Relaxed structures from a DFT study of NH2 adsorbed on hydroxylated monoclinic ZrO2(-111), with 4.5 bridging OH per nm²

They can include metastable forms and reference structures, such as a clean host or a free molecule. Learned potentials proposed many of the starting structures, and made any amorphous part.

A slab (H14NO78Zr36, net moment 1 μB), relaxed in r2SCAN+rVV10 with the first 45 atoms held:
129
Lattice="11.9703 0 0 -4.9808 11.1149 0 0 0 27" pbc="T T F"
H 0.136 2.003 5.001
H 6.455 5.707 5.001
H 0.808 9.414 5
H 7.439 2.711 5.131
H 1.79 6.416 5.131
H -3.862 10.115 5.135
O -0.314 2.757 5.399
O 6.005 6.461 5.4
O 0.357 10.167 5.4
O 7.946 3.331 5.665
O 2.297 7.037 5.664
O -3.355 10.739 5.665
O 10.665 0.424 6.316
O 5.014 4.129 6.315
O -0.636 7.834 6.316
O 4.149 0.677 6.63
O 8.146 0.699 6.563
Zr 9.684 2.355 6.648
O -1.501 4.382 6.631
O 2.496 4.404 6.561
Zr 4.033 6.059 6.648
O -3.155 8.109 6.562
O 4.819 8.087 6.63
Zr -1.617 9.764 6.647
Zr 3.741 2.632 7.046
Zr -1.91 6.337 7.046
Zr 4.411 10.042 7.046
Zr 6.226 0.108 7.101
Zr 0.575 3.813 7.1
Zr 6.894 7.518 7.101
O 1.75 2.014 7.175
O 8.07 5.719 7.178
O 2.42 9.424 7.178
Zr 0.501 0.4 7.405
Zr 6.821 4.106 7.405
Zr 1.17 7.811 7.405
O 5.89 2.14 7.743
O 0.24 5.845 7.743
O 6.559 9.55 7.743
O -0.659 2.231 8.026
O 5.661 5.936 8.027
O 0.011 9.641 8.027
O 8.57 3.07 8.241
O 2.919 6.775 8.241
O -2.731 10.48 8.24
O 3.799 3.009 8.989
O -1.852 6.721 8.986
O 4.463 10.428 8.991
O 6.694 0.197 9.328
O 1.036 3.899 9.314
O 7.351 7.609 9.32
O 0.242 0.318 9.545
O 6.561 4.016 9.546
O 0.912 7.726 9.547
Zr 5.568 2.026 9.845
Zr -0.088 5.735 9.843
Zr 6.217 9.451 9.862
O 4.249 0.464 10.008
O -1.406 4.172 10.003
O 4.911 7.871 10.012
Zr -0.282 2.34 10.165
Zr 6.036 6.047 10.165
Zr 0.392 9.754 10.17
Zr 8.62 3.56 10.256
Zr 2.968 7.258 10.262
Zr -2.679 10.964 10.257
O 9.744 1.734 10.423
O 4.089 5.426 10.416
O -1.556 9.136 10.418
Zr 8.449 0.149 10.614
Zr 2.775 3.861 10.583
Zr -2.879 7.572 10.577
O 1.78 1.872 10.881
O 8.091 5.586 10.875
O 2.447 9.282 10.894
O 7.309 1.993 11.126
O 1.648 5.694 11.11
O -3.994 9.409 11.11
O 4.543 2.877 11.443
O -1.114 6.581 11.441
O 5.206 10.287 11.457
O -0.202 2.867 12.183
O 6.087 6.53 12.194
O 0.44 10.245 12.197
O 8.986 3.694 12.39
O 3.335 7.347 12.395
O -2.302 11.076 12.392
O 8.091 0.041 12.732
O 2.447 3.75 12.692
O -3.207 7.461 12.681
Zr 1.526 1.774 13.011
Zr 7.837 5.498 13.017
Zr 2.192 9.183 13.025
O 0.271 0.179 13.248
Zr 7.756 2.095 13.312
O 6.588 3.885 13.272
Zr 2.115 5.784 13.325
O 0.932 7.583 13.265
Zr -3.542 9.497 13.317
Zr 4.596 3.256 13.381
Zr -1.057 6.974 13.375
Zr 5.27 10.651 13.47
O 9.854 1.571 13.674
Zr -1.347 3.585 13.749
O 4.187 5.213 13.799
Zr 4.963 7.232 13.787
O -1.467 8.928 13.79
O 6.517 8.877 13.841
Zr -0.685 10.949 13.786
O 5.839 1.493 13.875
O 0.185 5.192 13.864
O 3.314 1.762 14.121
O -2.337 5.483 14.122
O 3.98 9.128 14.116
O 0.362 2.552 14.784
O 6.708 6.268 14.768
O 1.053 9.971 14.769
O 8.68 3.104 15.041
O 2.983 6.817 15.039
O -2.649 10.546 15.03
H 0.879 3.193 15.285
H 7.215 6.91 15.276
H 1.562 10.624 15.261
H 1.893 0.194 15.423
H 2.528 7.573 15.427
H 8.226 3.849 15.452
N 10.479 0.321 15.673
H 11.228 1.014 15.77
H 9.74 0.591 16.321

A slab (H14NO78Zr36, net moment 1 μB), relaxed in r2SCAN+rVV10 with the first 45 atoms held:
129
Lattice="11.9703 0 0 -4.9808 11.1149 0 0 0 27" pbc="T T F"
H 0.136 2.003 5.001
H 6.455 5.707 5.001
H 0.808 9.414 5
H 7.439 2.711 5.131
H 1.79 6.416 5.131
H -3.862 10.115 5.135
O -0.314 2.757 5.399
O 6.005 6.461 5.4
O 0.357 10.167 5.4
O 7.946 3.331 5.665
O 2.297 7.037 5.664
O -3.355 10.739 5.665
O 10.665 0.424 6.316
O 5.014 4.129 6.315
O -0.636 7.834 6.316
O 4.149 0.677 6.63
O 8.146 0.699 6.563
Zr 9.684 2.355 6.648
O -1.501 4.382 6.631
O 2.496 4.404 6.561
Zr 4.033 6.059 6.648
O -3.155 8.109 6.562
O 4.819 8.087 6.63
Zr -1.617 9.764 6.647
Zr 3.741 2.632 7.046
Zr -1.91 6.337 7.046
Zr 4.411 10.042 7.046
Zr 6.226 0.108 7.101
Zr 0.575 3.813 7.1
Zr 6.894 7.518 7.101
O 1.75 2.014 7.175
O 8.07 5.719 7.178
O 2.42 9.424 7.178
Zr 0.501 0.4 7.405
Zr 6.821 4.106 7.405
Zr 1.17 7.811 7.405
O 5.89 2.14 7.743
O 0.24 5.845 7.743
O 6.559 9.55 7.743
O -0.659 2.231 8.026
O 5.661 5.936 8.027
O 0.011 9.641 8.027
O 8.57 3.07 8.241
O 2.919 6.775 8.241
O -2.731 10.48 8.24
O 3.799 3.009 8.989
O -1.852 6.721 8.986
O 4.463 10.428 8.991
O 6.694 0.197 9.328
O 1.036 3.899 9.314
O 7.35 7.609 9.32
O 0.243 0.318 9.545
O 6.561 4.016 9.546
O 0.912 7.726 9.547
Zr 5.568 2.026 9.845
Zr -0.088 5.735 9.843
Zr 6.218 9.451 9.862
O 4.249 0.464 10.008
O -1.406 4.172 10.003
O 4.911 7.871 10.012
Zr -0.282 2.34 10.165
Zr 6.036 6.047 10.165
Zr 0.392 9.754 10.17
Zr 8.62 3.56 10.256
Zr 2.968 7.258 10.262
Zr -2.679 10.964 10.257
O 9.744 1.734 10.424
O 4.089 5.426 10.416
O -1.555 9.136 10.418
Zr 8.449 0.149 10.613
Zr 2.775 3.861 10.583
Zr -2.879 7.572 10.577
O 1.78 1.872 10.882
O 8.091 5.586 10.876
O 2.447 9.282 10.894
O 7.309 1.993 11.126
O 1.648 5.694 11.111
O -3.994 9.409 11.109
O 4.543 2.877 11.443
O -1.114 6.581 11.441
O 5.206 10.287 11.456
O -0.202 2.868 12.183
O 6.087 6.53 12.194
O 0.44 10.246 12.197
O 8.987 3.694 12.39
O 3.335 7.348 12.395
O -2.302 11.075 12.392
O 8.091 0.041 12.732
O 2.447 3.75 12.692
O -3.207 7.461 12.681
Zr 1.526 1.774 13.012
Zr 7.837 5.498 13.017
Zr 2.192 9.183 13.025
O 0.27 0.179 13.245
Zr 7.756 2.095 13.312
O 6.588 3.885 13.272
Zr 2.115 5.784 13.325
O 0.932 7.583 13.265
Zr -3.543 9.497 13.317
Zr 4.597 3.256 13.381
Zr -1.057 6.975 13.375
Zr 5.269 10.652 13.469
O 9.854 1.57 13.676
Zr -1.347 3.584 13.749
O 4.187 5.213 13.799
Zr 4.963 7.232 13.787
O -1.467 8.928 13.792
O 6.517 8.878 13.841
Zr -0.685 10.948 13.785
O 5.84 1.493 13.876
O 0.185 5.192 13.865
O 3.315 1.761 14.121
O -2.336 5.483 14.122
O 3.98 9.129 14.116
O 0.362 2.551 14.784
O 6.708 6.268 14.768
O 1.054 9.972 14.768
O 8.68 3.104 15.041
O 2.983 6.817 15.039
O -2.652 10.547 15.03
H 0.878 3.194 15.284
H 7.216 6.91 15.276
H 1.562 10.628 15.257
H 1.888 0.193 15.423
H 2.527 7.573 15.427
H 8.226 3.85 15.451
N 10.487 0.314 15.673
H 11.231 1.011 15.77
H 9.751 0.572 16.329
